Relaxed point defects in MgTi2O5 (Cmcm)

Each is one defect in a periodic cell, named by the atoms that it adds and removes. Nearby atoms may have rearranged, and its site needn't be the most stable one. Unless it was free, the lattice is the bulk crystal's, which may come from another functional.

Ta in place of one Ti atom (Mg10O50TaTi19, charge +1), loosely relaxed in HSE06:
80
Lattice="0 -9.7247 0 0 0 10.0147 -9.3217 -4.8624 0" pbc="T T T"
O -9.32 -11.547 0.634
O -5.596 -11.541 0.622
O -7.459 -6.681 0.627
O -3.723 -6.679 0.621
Ti -9.318 -6.172 0.647
O -1.862 -1.817 0.627
Ti -7.45 -11.012 0.667
Ti -3.729 -11.015 0.668
Ti -5.583 -6.154 0.669
Ti -1.861 -6.153 0.669
O -7.458 -9.275 1.125
O -3.726 -9.274 1.122
O 0 -9.282 1.125
O -5.595 -4.412 1.121
O -1.863 -4.414 1.123
Mg -9.321 -12.688 2.491
O -7.458 -11.828 2.512
Mg -7.438 -7.827 2.492
Mg -3.728 -7.828 2.5
O -9.321 -6.984 2.507
O -5.587 -6.96 2.504
O -1.862 -6.966 2.509
Mg -5.589 -2.966 2.498
Mg -1.88 -2.965 2.49
O -3.73 -2.097 2.503
O -7.441 -9.272 3.871
O -3.72 -9.271 3.886
O -0.001 -9.303 3.874
O -5.6 -4.408 3.884
O -1.877 -4.409 3.87
Ti -7.419 -10.997 4.306
Ti -3.721 -11.013 4.322
Ti -9.316 -6.231 4.291
Ti -5.591 -6.15 4.322
Ti -1.894 -6.132 4.309
O -5.588 -11.532 4.388
O -7.456 -6.682 4.383
O -3.73 -6.671 4.389
O -0.001 -6.713 4.4
O -1.862 -1.822 4.384
O -7.439 -12.781 5.631
O -5.604 -7.914 5.625
O -1.882 -7.92 5.636
O -3.719 -3.053 5.625
O 0 -3.048 5.599
Ti -7.464 -8.439 5.689
Ti -3.78 -8.441 5.689
Ta -0.001 -8.408 5.68
Ti -5.547 -3.58 5.689
Ti -1.863 -3.574 5.691
O -7.471 -10.181 6.124
O -3.745 -10.177 6.131
O -9.318 -5.348 6.148
O -5.573 -5.315 6.133
O -1.85 -5.319 6.123
O -9.321 -12.461 7.494
O -5.587 -12.485 7.504
Mg -7.424 -11.598 7.532
Mg -3.725 -11.621 7.516
O -7.461 -7.63 7.505
O -3.735 -7.622 7.506
Mg -5.597 -6.759 7.516
Mg -1.898 -6.736 7.532
O -1.86 -2.767 7.503
Mg 0.001 -1.919 7.527
O -7.456 -10.167 8.896
O -3.724 -10.172 8.889
O -9.32 -5.305 8.891
O -5.597 -5.309 8.891
O -1.863 -5.304 8.896
Ti -3.733 -8.433 9.345
Ti -5.595 -3.57 9.345
O -7.464 -12.766 9.378
Ti -7.455 -8.426 9.351
Ti -0.003 -8.435 9.396
O -5.593 -7.906 9.392
O -1.857 -7.904 9.378
Ti -1.874 -3.565 9.351
O -3.728 -3.042 9.39
O 0 -3.035 9.392

Ta in place of one Ti atom (Mg10O50TaTi19, atomic moments summing to 0.9 μB), loosely relaxed in HSE06:
80
Lattice="0 -9.7247 0 0 0 10.0147 -9.3217 -4.8624 0" pbc="T T T"
O -9.32 -11.539 0.634
O -5.606 -11.54 0.606
O -7.44 -6.674 0.602
O -3.713 -6.679 0.604
O -1.878 -1.812 0.602
Ti -7.452 -11.012 0.664
Ti -3.733 -11.017 0.671
Ti -9.317 -6.187 0.689
Ti -5.578 -6.156 0.67
Ti -1.859 -6.151 0.663
O -7.443 -9.271 1.119
O -3.724 -9.275 1.122
O 0.001 -9.282 1.135
O -5.596 -4.413 1.122
O -1.878 -4.41 1.119
O -9.32 -7.038 2.42
Mg -9.32 -12.679 2.495
O -7.461 -11.822 2.504
Mg -7.431 -7.82 2.488
Mg -3.713 -7.833 2.498
O -5.561 -6.966 2.476
O -1.858 -6.959 2.503
Mg -5.605 -2.97 2.499
Mg -1.887 -2.959 2.489
O -3.756 -2.105 2.478
O -9.32 -14.094 3.893
O -7.424 -9.273 3.862
O -3.699 -9.274 3.886
O -5.621 -4.412 3.887
O -1.893 -4.413 3.863
Ti -7.418 -10.991 4.316
Ti -3.71 -11.029 4.33
Ti -9.318 -6.221 4.305
Ti -5.604 -6.167 4.33
Ti -1.895 -6.131 4.317
O -9.321 -11.523 4.408
O -5.597 -11.548 4.382
O -7.382 -6.732 4.368
O -3.724 -6.688 4.382
O -1.935 -1.868 4.371
O -3.739 -3.062 5.645
O 0.001 -3.072 5.611
O -7.435 -12.765 5.655
Ti -3.764 -8.45 5.676
Ti -7.459 -8.424 5.68
Ta -0.004 -8.407 5.678
O -5.582 -7.926 5.652
O -1.886 -7.903 5.659
Ti -5.561 -3.589 5.679
Ti -1.868 -3.561 5.683
O -7.452 -10.169 6.123
O -3.756 -10.182 6.136
O -5.565 -5.32 6.137
O -1.869 -5.307 6.123
O -9.32 -5.309 6.203
O -5.593 -12.48 7.515
O -9.319 -12.427 7.518
Mg -7.431 -11.595 7.529
Mg -3.735 -11.624 7.516
O -7.459 -7.62 7.503
O -3.728 -7.617 7.516
Mg -5.587 -6.764 7.516
Mg -1.889 -6.735 7.529
O -1.865 -2.758 7.502
Mg 0 -1.911 7.528
O -7.461 -10.161 8.89
O -3.736 -10.17 8.88
O -9.32 -5.305 8.888
O -5.584 -5.308 8.88
O -1.858 -5.299 8.889
Ti -7.452 -8.419 9.348
Ti -3.725 -8.434 9.335
Ti -5.603 -3.574 9.336
Ti -1.878 -3.559 9.349
O -7.464 -12.77 9.385
Ti -0.003 -8.455 9.388
O -5.589 -7.909 9.385
O -1.855 -7.908 9.383
O -3.733 -3.046 9.387
O -0.001 -3.033 9.391

Cr in place of one Mg atom (CrMg9O50Ti20, charge +4), loosely relaxed in r2SCAN:
80
Lattice="0 -9.7247 0 0 0 10.0147 -9.3217 -4.8624 0" pbc="T T T"
Ti -7.454 -10.967 0.529
Ti -1.856 -6.1 0.525
O -9.32 -11.563 0.56
O -7.449 -6.678 0.62
Ti -9.315 -6.297 0.604
O -1.869 -1.818 0.618
Ti -3.764 -11.029 0.708
Ti -5.545 -6.171 0.709
O -5.663 -11.531 0.763
O -3.652 -6.669 0.764
O -7.521 -9.268 1.113
O -3.694 -9.28 1.13
O -5.628 -4.421 1.13
O -1.804 -4.404 1.115
O -0.002 -9.148 1.281
O -7.785 -12.107 2.504
Cr -0.001 -8.015 2.503
Mg -3.734 -7.866 2.502
Mg -7.454 -7.834 2.5
O -1.537 -7.245 2.501
O -5.604 -7.008 2.501
Mg -5.581 -3.007 2.502
Mg -1.864 -2.971 2.502
O -3.714 -2.143 2.501
O 0 -2.02 2.502
O -9.32 -14.012 3.72
O -7.521 -9.266 3.887
O -3.695 -9.281 3.874
O -5.626 -4.421 3.873
O -1.802 -4.404 3.888
O -5.663 -11.531 4.241
O -3.652 -6.668 4.24
Ti -3.764 -11.031 4.294
Ti -5.546 -6.171 4.294
O -9.32 -11.563 4.446
O -7.45 -6.681 4.382
Ti -9.316 -6.295 4.4
O -1.869 -1.819 4.384
Ti -7.455 -10.964 4.477
Ti -1.857 -6.1 4.477
O -5.571 -7.899 5.592
O -9.319 -7.836 5.602
O -3.75 -3.038 5.59
O -7.456 -12.765 5.663
Ti -3.727 -8.481 5.681
Ti -7.41 -8.369 5.674
O -1.865 -7.902 5.668
Ti -5.6 -3.618 5.681
Ti -1.913 -3.499 5.673
Ti -0.002 -8.313 5.755
O -9.32 -5.25 6.035
O -3.789 -10.214 6.121
O -5.528 -5.351 6.12
O -7.4 -10.156 6.164
O -1.915 -5.29 6.163
O -5.575 -12.525 7.508
O -9.32 -12.392 7.509
Mg -7.369 -11.619 7.51
Mg -3.765 -11.624 7.509
O -3.747 -7.661 7.509
O -7.46 -7.586 7.509
Mg -5.558 -6.763 7.509
Mg -1.953 -6.755 7.51
O -1.862 -2.723 7.509
Mg 0.001 -1.809 7.509
O -7.398 -10.154 8.857
O -3.789 -10.213 8.896
O -5.525 -5.351 8.896
O -1.914 -5.289 8.856
O -9.319 -5.25 8.984
Ti -3.727 -8.481 9.337
Ti -7.409 -8.364 9.344
Ti -0.002 -8.313 9.266
O -1.865 -7.903 9.35
Ti -5.599 -3.619 9.337
Ti -1.914 -3.497 9.344
O -7.456 -12.765 9.355
O -5.57 -7.899 9.426
O -9.32 -7.837 9.415
O -3.751 -3.037 9.427

Cr in place of one Mg atom (CrMg9O50Ti20, atomic moments summing to 3.6 μB), loosely relaxed in r2SCAN:
80
Lattice="0 -9.7247 0 0 0 10.0147 -9.3217 -4.8624 0" pbc="T T T"
O -5.589 -11.534 0.647
O -7.46 -6.679 0.627
O -3.727 -6.674 0.648
O -1.855 -1.815 0.629
Ti -7.426 -11.018 0.658
Ti -3.716 -11.024 0.67
Ti -9.314 -6.154 0.678
Ti -5.591 -6.16 0.67
Ti -1.887 -6.156 0.657
O -9.318 -11.545 0.766
O -7.436 -9.275 1.142
O -3.737 -9.272 1.127
O -5.586 -4.409 1.127
O -1.885 -4.413 1.141
O 0 -9.226 1.17
Cr -9.318 -12.655 2.502
O -7.446 -11.962 2.503
Mg -7.452 -7.818 2.502
Mg -3.754 -7.845 2.502
O -1.868 -7.102 2.5
O -9.317 -6.965 2.502
O -5.601 -6.982 2.502
Mg -5.562 -2.983 2.5
Mg -1.861 -2.955 2.5
O -3.715 -2.119 2.502
O -9.318 -14.088 3.835
O -7.433 -9.275 3.862
O -3.735 -9.272 3.877
O -5.582 -4.408 3.876
O -1.883 -4.413 3.861
O -9.32 -11.544 4.237
Ti -7.425 -11.02 4.345
Ti -3.716 -11.024 4.333
Ti -9.312 -6.155 4.327
Ti -5.591 -6.158 4.334
Ti -1.886 -6.155 4.344
O -5.588 -11.536 4.356
O -7.459 -6.678 4.375
O -3.728 -6.674 4.356
O -1.855 -1.816 4.373
O -7.466 -12.751 5.628
O -5.594 -7.912 5.64
O -1.859 -7.891 5.627
O -3.727 -3.046 5.638
O 0.001 -3.023 5.615
Ti -7.467 -8.42 5.667
Ti -3.734 -8.435 5.677
Ti -0.003 -8.408 5.676
Ti -5.596 -3.57 5.68
Ti -1.865 -3.556 5.67
O -7.5 -10.186 6.128
O -3.721 -10.183 6.144
O -5.599 -5.319 6.144
O -1.824 -5.325 6.127
O 0 -0.434 6.121
O -5.599 -12.464 7.507
Mg -7.457 -11.625 7.509
Mg -3.728 -11.636 7.51
O -7.468 -7.613 7.511
O -3.724 -7.606 7.51
O -0.002 -7.601 7.509
Mg -5.594 -6.773 7.509
Mg -1.867 -6.764 7.508
O -1.855 -2.749 7.508
Mg -0.001 -1.886 7.51
O -7.497 -10.186 8.892
O -3.72 -10.182 8.875
O -9.319 -5.295 8.899
O -5.595 -5.32 8.873
O -1.822 -5.325 8.887
Ti -7.467 -8.417 9.35
Ti -3.732 -8.433 9.341
Ti -0.001 -8.407 9.342
Ti -5.594 -3.572 9.339
Ti -1.864 -3.56 9.347
O -7.465 -12.751 9.389
O -5.595 -7.913 9.38
O -1.858 -7.891 9.391
O -3.727 -3.046 9.38
O 0 -3.025 9.404

Cr in place of one Mg atom (CrMg9O50Ti20, charge +1, atomic moments summing to 2.7 μB), loosely relaxed in r2SCAN:
80
Lattice="0 -9.7247 0 0 0 10.0147 -9.3217 -4.8624 0" pbc="T T T"
O -7.456 -6.676 0.636
O -3.724 -6.672 0.65
O -1.85 -1.814 0.638
O -5.584 -11.535 0.651
Ti -7.42 -11.018 0.672
Ti -3.713 -11.021 0.683
Ti -9.311 -6.15 0.691
Ti -5.588 -6.155 0.681
Ti -1.883 -6.154 0.672
O -9.315 -11.545 0.775
O -7.429 -9.274 1.148
O -3.733 -9.27 1.133
O -5.579 -4.406 1.135
O -1.884 -4.411 1.149
O -9.315 -14.087 1.18
Cr -9.315 -12.651 2.513
O -7.441 -11.957 2.514
Mg -7.448 -7.819 2.51
Mg -3.751 -7.847 2.511
O -1.867 -7.095 2.513
O -9.314 -6.96 2.512
O -5.596 -6.971 2.511
Mg -5.557 -2.983 2.513
Mg -1.86 -2.957 2.512
O -3.712 -2.109 2.513
O -9.316 -14.087 3.845
O -7.428 -9.273 3.874
O -3.735 -9.269 3.889
O -5.579 -4.407 3.891
O -1.885 -4.411 3.875
O -9.315 -11.545 4.25
Ti -3.714 -11.018 4.343
Ti -9.312 -6.15 4.333
Ti -5.589 -6.157 4.341
O -5.583 -11.534 4.374
Ti -7.42 -11.016 4.352
O -7.457 -6.676 4.385
O -3.724 -6.673 4.374
Ti -1.883 -6.155 4.352
O -1.85 -1.813 4.384
O -7.46 -12.754 5.632
O -9.317 -7.885 5.617
O -5.591 -7.912 5.645
O -1.851 -7.892 5.631
O -3.72 -3.048 5.644
Ti -9.319 -13.272 5.69
Ti -7.46 -8.424 5.68
Ti -3.727 -8.436 5.691
Ti -5.59 -3.572 5.693
Ti -1.857 -3.561 5.68
O -7.496 -10.188 6.136
O -9.317 -5.298 6.126
O -1.811 -5.325 6.135
O -3.711 -10.183 6.153
O -5.595 -5.32 6.152
O -9.316 -12.471 7.519
O -5.594 -12.472 7.52
Mg -7.453 -11.623 7.521
Mg -3.722 -11.636 7.52
O -7.465 -7.62 7.518
O -3.717 -7.61 7.518
Mg -5.59 -6.774 7.518
Mg -1.859 -6.761 7.519
Mg -9.317 -6.748 7.519
O -1.848 -2.759 7.519
O -7.495 -10.188 8.906
O -3.713 -10.183 8.887
O -9.317 -5.298 8.912
O -5.595 -5.321 8.885
O -1.812 -5.326 8.904
Ti -9.32 -13.273 9.35
Ti -3.727 -8.435 9.346
Ti -5.591 -3.574 9.347
O -7.461 -12.755 9.408
Ti -7.46 -8.421 9.356
O -9.317 -7.885 9.42
O -5.59 -7.911 9.392
O -1.85 -7.892 9.406
Ti -1.859 -3.56 9.356
O -3.722 -3.049 9.395

Cr in place of one Mg atom (CrMg19O100Ti40, charge +2, atomic moments summing to 1.8 μB), relaxed in r2SCAN:
160
Lattice="-5.593 4.8624 10.0147 -7.4574 0 -10.0147 -3.7287 -9.7247 10.0147" pbc="T T T"
O -7.458 0.521 -6.219
Ti -7.457 -1.32 -5.68
O -9.316 -1.805 -5.645
O -7.458 -3.007 -4.411
O -9.318 1.824 -4.374
Ti -9.328 -3.568 -4.34
Ti -7.455 1.332 -4.3
O -9.309 -5.314 -3.875
O -3.731 -0.463 -3.869
O -7.456 -0.432 -3.922
O -9.314 -2.75 -2.501
O -5.6 -2.752 -2.507
Mg -7.453 -1.888 -2.517
O -11.191 2.113 -2.499
O -9.358 -5.327 -1.129
O -11.194 -0.453 -1.132
O -7.454 -0.453 -1.14
O -3.726 -0.464 -1.137
Ti -5.598 -3.572 -0.674
Ti -9.323 -3.541 -0.671
Ti -11.18 1.294 -0.669
O -11.186 -3.041 -0.626
O -7.461 -3.045 -0.625
Ti -7.451 1.288 -0.649
O -9.317 1.819 -0.622
O -5.583 1.824 -0.613
Ti -9.309 -6.142 0.613
O -9.324 -1.829 0.617
O -5.595 -1.821 0.623
O -1.858 -1.806 0.638
O -11.192 3.058 0.642
O -11.187 -6.722 0.724
O -7.488 -6.677 0.698
Ti -11.187 -1.292 0.676
Ti -7.455 -1.303 0.671
Ti -3.736 -1.306 0.673
Ti -13.05 3.544 0.674
Ti -9.315 3.559 0.679
O -9.317 -4.417 1.137
O -5.586 -4.405 1.135
O -3.733 0.447 1.129
O -11.186 0.461 1.134
O -7.459 0.456 1.132
O -11.187 -9.205 1.212
Cr -11.186 -7.867 2.507
Mg -7.456 -7.849 2.506
O -9.464 -7.146 2.504
Mg -13.051 -2.961 2.503
Mg -9.322 -2.961 2.505
Mg -5.598 -2.957 2.503
Mg -1.873 -2.956 2.502
O -11.186 -2.11 2.504
O -7.462 -2.108 2.501
O -3.732 -2.115 2.504
Mg -11.177 1.905 2.506
Mg -7.457 1.9 2.507
Mg -3.729 1.872 2.505
O -9.317 2.743 2.505
O -5.596 2.738 2.508
O -13.05 2.768 2.505
O -13.058 -4.418 3.871
O -9.319 -4.417 3.872
O -5.586 -4.405 3.87
O -3.732 0.448 3.882
O -11.189 0.46 3.875
O -7.458 0.459 3.878
O -11.186 -6.724 4.285
O -7.486 -6.677 4.31
Ti -5.589 -6.156 4.32
Ti -11.187 -1.291 4.333
Ti -7.456 -1.292 4.336
Ti -3.737 -1.304 4.335
Ti -9.314 3.558 4.336
Ti -13.063 -6.143 4.397
Ti -9.307 -6.141 4.397
O -13.052 -1.83 4.386
O -9.323 -1.829 4.389
O -5.597 -1.822 4.383
O -11.192 3.057 4.369
O -7.451 3.052 4.383
O -9.324 -7.901 5.636
O -5.602 -7.906 5.623
O -11.19 -3.041 5.631
O -7.462 -3.05 5.639
O -3.728 -3.048 5.635
O -9.318 1.816 5.633
O -5.578 1.827 5.62
Ti -7.456 -8.447 5.68
Ti -5.598 -3.573 5.675
Ti -13.051 -3.542 5.675
Ti -9.326 -3.541 5.679
Ti -11.178 1.294 5.681
Ti -7.448 1.294 5.682
Ti -3.732 1.279 5.683
O -13.015 -5.327 6.137
O -9.358 -5.327 6.139
O -5.624 -5.326 6.13
O -11.193 -0.454 6.142
O -7.451 -0.457 6.142
O -3.727 -0.462 6.147
O -11.181 -7.606 7.506
O -7.458 -7.617 7.512
O -3.736 -7.608 7.517
Mg -13.057 -6.772 7.527
Mg -9.31 -6.766 7.532
Mg -5.606 -6.769 7.494
O -13.055 -2.757 7.506
O -9.33 -2.755 7.509
O -5.594 -2.76 7.518
Mg -14.914 -1.906 7.495
Mg -11.194 -1.903 7.516
Mg -7.46 -1.905 7.512
Mg -3.729 -1.907 7.514
O -7.442 2.114 7.514
Mg -9.319 2.947 7.511
Mg -5.588 2.975 7.524
O -13.056 -5.321 8.881
O -9.296 -5.32 8.895
O -5.562 -5.327 8.885
O -11.217 -0.465 8.89
O -7.448 -0.455 8.88
O -5.593 4.431 8.93
Ti -7.46 -8.448 9.345
Ti -3.731 -8.393 9.313
Ti -13.05 -3.581 9.349
Ti -5.595 -3.54 9.345
Ti -7.462 1.293 9.342
O -5.592 -7.902 9.389
Ti -9.326 -3.567 9.351
O -14.92 -3.037 9.384
O -11.2 -3.043 9.399
O -7.461 -3.047 9.389
O -9.32 1.813 9.387
O -5.59 1.854 9.422
O -11.18 -6.673 10.648
Ti -5.607 -6.141 10.627
O -9.324 -1.81 10.64
O -5.593 -1.831 10.634
O -7.428 -6.677 10.716
Ti -9.322 -6.154 10.704
Ti -11.183 -1.293 10.699
Ti -7.459 -1.29 10.687
O -13.053 -4.412 11.146
O -7.448 0.462 11.147
O -9.328 -4.402 11.155
O -5.597 -4.417 11.152
O -5.451 -7.148 12.521
Mg -9.317 -2.953 12.519
O -11.181 -2.123 12.519
O -7.454 -2.107 12.518
O -13.051 -4.414 13.895
O -9.326 -4.406 13.888
O -7.452 0.463 13.889
O -7.427 -6.678 14.327
Ti -9.323 -6.164 14.343
Ti -7.459 -1.29 14.344
O -9.323 -1.809 14.394
O -7.463 -3.046 15.649
Ti -9.326 -3.573 15.674
O -9.296 -5.32 16.155

Cr in place of one Mg atom (CrMg19O100Ti40, charge +3, atomic moments summing to 0.9 μB), relaxed in r2SCAN:
160
Lattice="-5.593 4.8624 10.0147 -7.4574 0 -10.0147 -3.7287 -9.7247 10.0147" pbc="T T T"
O -7.459 0.552 -6.244
Ti -7.456 -1.38 -5.656
O -9.32 -1.809 -5.649
O -7.458 -3.001 -4.427
O -9.324 1.814 -4.356
Ti -9.342 -3.577 -4.342
Ti -7.455 1.359 -4.266
O -7.456 -0.426 -3.952
O -9.316 -5.317 -3.881
O -3.727 -0.478 -3.867
O -5.606 -2.76 -2.513
O -9.311 -2.75 -2.506
Mg -7.451 -1.878 -2.522
O -11.199 2.105 -2.491
O -9.323 -5.321 -1.15
O -11.194 -0.459 -1.134
O -7.448 -0.45 -1.142
O -3.732 -0.479 -1.138
Ti -5.607 -3.582 -0.674
Ti -9.323 -3.522 -0.674
Ti -11.168 1.282 -0.671
O -11.189 -3.044 -0.637
O -7.464 -3.039 -0.623
Ti -7.442 1.284 -0.632
O -9.312 1.811 -0.619
O -5.575 1.825 -0.604
O -11.187 -6.712 0.649
Ti -9.319 -6.129 0.554
O -9.327 -1.836 0.61
O -5.6 -1.829 0.624
O -1.861 -1.811 0.641
O -11.188 3.053 0.646
Ti -13.05 3.482 0.649
O -7.512 -6.685 0.733
Ti -11.193 -1.298 0.678
Ti -7.457 -1.309 0.673
Ti -3.745 -1.32 0.675
Ti -9.304 3.548 0.684
O -9.343 -4.424 1.127
O -5.593 -4.411 1.133
O -3.734 0.434 1.128
O -11.191 0.454 1.134
O -7.458 0.452 1.135
O -11.187 -9.173 1.237
Cr -11.186 -7.946 2.505
Mg -7.453 -7.867 2.506
O -9.549 -7.268 2.503
Mg -13.05 -2.976 2.501
Mg -9.33 -2.976 2.504
Mg -5.606 -2.964 2.5
Mg -1.88 -2.962 2.499
O -11.189 -2.112 2.502
O -7.471 -2.114 2.498
O -3.737 -2.124 2.503
Mg -11.171 1.898 2.505
Mg -7.451 1.895 2.51
Mg -3.735 1.854 2.505
O -9.313 2.735 2.506
O -5.597 2.729 2.511
O -13.051 2.776 2.504
O -13.035 -4.428 3.875
O -9.348 -4.427 3.879
O -5.594 -4.41 3.866
O -3.731 0.438 3.884
O -11.194 0.456 3.876
O -7.456 0.457 3.878
O -7.51 -6.683 4.271
Ti -5.604 -6.163 4.308
Ti -11.191 -1.296 4.329
Ti -7.458 -1.293 4.332
Ti -3.748 -1.316 4.33
Ti -9.303 3.545 4.335
O -11.187 -6.715 4.359
O -13.055 -1.837 4.388
O -9.327 -1.836 4.392
O -5.602 -1.828 4.377
O -7.443 3.05 4.387
O -11.189 3.05 4.366
Ti -13.054 -6.134 4.451
Ti -9.317 -6.132 4.454
O -9.32 -7.912 5.645
O -5.609 -7.908 5.612
O -3.734 -3.058 5.634
O -11.192 -3.045 5.633
O -7.466 -3.047 5.635
O -9.313 1.806 5.634
O -5.568 1.831 5.612
Ti -7.455 -8.468 5.681
Ti -5.607 -3.581 5.668
Ti -13.056 -3.525 5.671
Ti -9.327 -3.525 5.679
Ti -11.164 1.283 5.685
Ti -7.438 1.289 5.682
Ti -3.735 1.261 5.685
O -5.648 -5.332 6.119
O -11.19 -0.461 6.143
O -7.445 -0.46 6.14
O -3.737 -0.474 6.147
O -13.054 -5.324 6.154
O -9.323 -5.325 6.158
O -11.176 -7.596 7.514
O -7.459 -7.634 7.512
O -3.742 -7.598 7.508
Mg -13.068 -6.781 7.539
Mg -5.623 -6.773 7.475
O -13.056 -2.765 7.499
O -9.335 -2.76 7.509
O -5.601 -2.767 7.517
Mg -14.907 -1.91 7.479
Mg -11.198 -1.907 7.517
Mg -7.465 -1.908 7.509
Mg -3.735 -1.915 7.512
O -7.433 2.111 7.517
Mg -9.318 2.934 7.511
Mg -5.585 2.986 7.525
Mg -9.294 -6.769 7.55
O -13.051 -5.331 8.884
O -9.281 -5.323 8.904
O -5.601 -5.326 8.865
O -11.245 -0.473 8.892
O -7.452 -0.46 8.877
O -5.593 4.437 8.958
Ti -7.461 -8.469 9.344
Ti -3.731 -8.366 9.276
Ti -13.048 -3.597 9.349
Ti -5.603 -3.525 9.342
Ti -7.476 1.283 9.337
O -5.596 -7.914 9.379
Ti -9.331 -3.57 9.356
O -14.917 -3.044 9.366
O -11.208 -3.045 9.405
O -7.467 -3.046 9.393
O -9.325 1.801 9.382
O -5.591 1.86 9.441
O -11.172 -6.674 10.65
Ti -5.598 -6.132 10.571
O -9.332 -1.809 10.638
O -5.597 -1.84 10.628
Ti -9.308 -6.156 10.713
Ti -11.196 -1.3 10.703
Ti -7.468 -1.295 10.688
O -7.407 -6.682 10.754
O -13.056 -4.422 11.144
O -5.572 -4.427 11.143
O -7.449 0.458 11.143
O -9.328 -4.404 11.157
O -5.368 -7.269 12.52
Mg -9.32 -2.956 12.515
O -11.183 -2.135 12.516
O -7.454 -2.114 12.515
O -13.052 -4.427 13.897
O -9.324 -4.41 13.883
O -7.452 0.461 13.886
O -7.405 -6.684 14.291
Ti -9.31 -6.172 14.338
Ti -7.467 -1.294 14.334
O -9.331 -1.808 14.387
O -7.469 -3.042 15.641
Ti -9.331 -3.577 15.651
O -9.282 -5.318 16.152

Cr in place of one Mg atom (CrMg9O50Ti20, charge +4), loosely relaxed in HSE06:
80
Lattice="0 -9.7247 0 0 0 10.0147 -9.3217 -4.8624 0" pbc="T T T"
O -9.32 -11.517 0.426
Ti -7.458 -10.959 0.499
Ti -1.853 -6.094 0.496
O -7.448 -6.685 0.607
Ti -9.316 -6.327 0.586
O -1.872 -1.825 0.605
Ti -3.773 -11.032 0.714
Ti -5.537 -6.171 0.714
O -5.67 -11.537 0.769
O -3.647 -6.675 0.769
O -7.521 -9.275 1.096
O -3.695 -9.296 1.125
O -5.623 -4.434 1.125
O -1.803 -4.413 1.098
O -9.321 -13.995 1.273
Cr -9.321 -12.929 2.503
O -7.849 -12.108 2.503
Mg -3.753 -7.879 2.502
Mg -7.46 -7.85 2.5
O -1.471 -7.248 2.502
O -5.614 -6.998 2.501
O -9.321 -6.875 2.501
Mg -5.563 -3.017 2.503
Mg -1.857 -2.988 2.501
O -3.704 -2.135 2.502
O -9.319 -13.995 3.733
O -7.521 -9.274 3.902
O -3.696 -9.296 3.879
O -5.624 -4.435 3.88
O -1.802 -4.413 3.904
O -5.672 -11.537 4.236
O -3.646 -6.674 4.234
Ti -3.774 -11.032 4.29
Ti -5.537 -6.172 4.289
O -7.448 -6.687 4.396
Ti -9.317 -6.328 4.416
O -1.873 -1.826 4.397
Ti -7.458 -10.954 4.505
Ti -1.853 -6.092 4.509
O -9.319 -11.517 4.578
O -5.565 -7.895 5.58
O -9.319 -7.838 5.598
O -3.754 -3.033 5.579
O -7.447 -12.768 5.684
Ti -3.726 -8.49 5.685
Ti -7.389 -8.363 5.671
O -1.874 -7.908 5.687
Ti -5.6 -3.627 5.686
Ti -1.935 -3.496 5.673
Ti -0.003 -8.294 5.778
O 0.001 -0.378 6.007
O -3.794 -10.207 6.116
O -5.524 -5.345 6.114
O -7.359 -10.14 6.168
O -1.956 -5.275 6.167
O -5.556 -12.542 7.509
O -9.319 -12.388 7.51
Mg -7.343 -11.611 7.512
Mg -3.764 -11.612 7.509
O -3.766 -7.678 7.509
O -7.459 -7.59 7.507
Mg -5.558 -6.751 7.509
Mg -1.978 -6.75 7.51
O -1.862 -2.726 7.509
Mg 0.001 -1.789 7.508
O -3.794 -10.208 8.902
O -7.358 -10.137 8.854
O -5.524 -5.345 8.903
O -1.957 -5.274 8.852
O -9.321 -5.241 9.01
Ti -0.002 -8.295 9.241
O -7.447 -12.771 9.335
Ti -3.725 -8.491 9.333
Ti -7.388 -8.357 9.343
O -1.873 -7.909 9.331
Ti -5.602 -3.628 9.333
Ti -1.936 -3.493 9.344
O -5.564 -7.894 9.438
O -9.32 -7.838 9.419
O -3.756 -3.033 9.439

Cr in place of one Mg atom (CrMg9O50Ti20, charge +3, atomic moments summing to 0.9 μB), loosely relaxed in HSE06:
80
Lattice="0 -9.7247 0 0 0 10.0147 -9.3217 -4.8624 0" pbc="T T T"
Ti -7.457 -10.974 0.553
O -7.464 -6.674 0.622
O -0.001 -6.695 0.631
Ti -1.86 -6.112 0.554
O -1.862 -1.814 0.622
O -5.653 -11.529 0.731
Ti -3.757 -11.025 0.702
O -3.671 -6.668 0.733
Ti -9.32 -6.224 0.651
Ti -5.56 -6.163 0.702
O -7.494 -9.276 1.115
O -3.718 -9.288 1.12
O -5.609 -4.426 1.119
O -1.835 -4.416 1.115
O -0.002 -9.149 1.242
O -7.71 -12.121 2.5
Mg -3.725 -7.87 2.5
Cr -0.002 -7.936 2.502
Mg -7.456 -7.839 2.501
O -1.613 -7.258 2.499
O -5.607 -6.986 2.5
Mg -5.601 -3.007 2.5
Mg -1.868 -2.977 2.501
O -3.717 -2.124 2.501
O -0.001 -2.047 2.501
O -0.003 -9.15 3.76
O -7.493 -9.276 3.886
O -3.717 -9.288 3.881
O -5.609 -4.426 3.881
O -1.835 -4.416 3.886
O -5.653 -11.529 4.269
Ti -3.757 -11.025 4.298
O -3.671 -6.668 4.267
Ti -5.561 -6.162 4.299
Ti -7.458 -10.975 4.446
O -7.464 -6.673 4.379
O -0.002 -6.697 4.365
Ti -9.319 -6.225 4.351
Ti -1.861 -6.113 4.447
O -1.862 -1.814 4.38
O -7.459 -12.755 5.649
O -5.586 -7.894 5.592
O -3.741 -3.033 5.59
O -0.001 -2.965 5.585
Ti -3.732 -8.469 5.681
Ti -7.436 -8.376 5.664
Ti -0.006 -8.346 5.71
O -1.868 -7.894 5.652
Ti -5.601 -3.606 5.681
Ti -1.896 -3.51 5.666
O -0.002 -0.39 6.045
O -7.448 -10.154 6.14
O -3.773 -10.191 6.12
O -5.552 -5.329 6.12
O -1.876 -5.291 6.139
O -5.58 -12.514 7.507
Mg -7.41 -11.618 7.507
Mg -3.752 -11.616 7.508
O -3.747 -7.651 7.508
O -7.471 -7.611 7.508
O -0.001 -7.58 7.507
Mg -5.576 -6.756 7.508
Mg -1.918 -6.756 7.508
O -1.857 -2.748 7.508
Mg -0.002 -1.812 7.509
O -7.446 -10.154 8.875
O -3.772 -10.191 8.896
O -5.551 -5.329 8.896
O -1.876 -5.291 8.875
O -0.002 -0.389 8.972
Ti -3.732 -8.468 9.335
Ti -0.005 -8.344 9.306
Ti -5.6 -3.606 9.335
O -7.458 -12.755 9.365
Ti -7.437 -8.375 9.351
O -5.586 -7.893 9.424
O -1.868 -7.893 9.363
Ti -1.895 -3.512 9.35
O -3.74 -3.033 9.424
O -0.002 -2.965 9.43
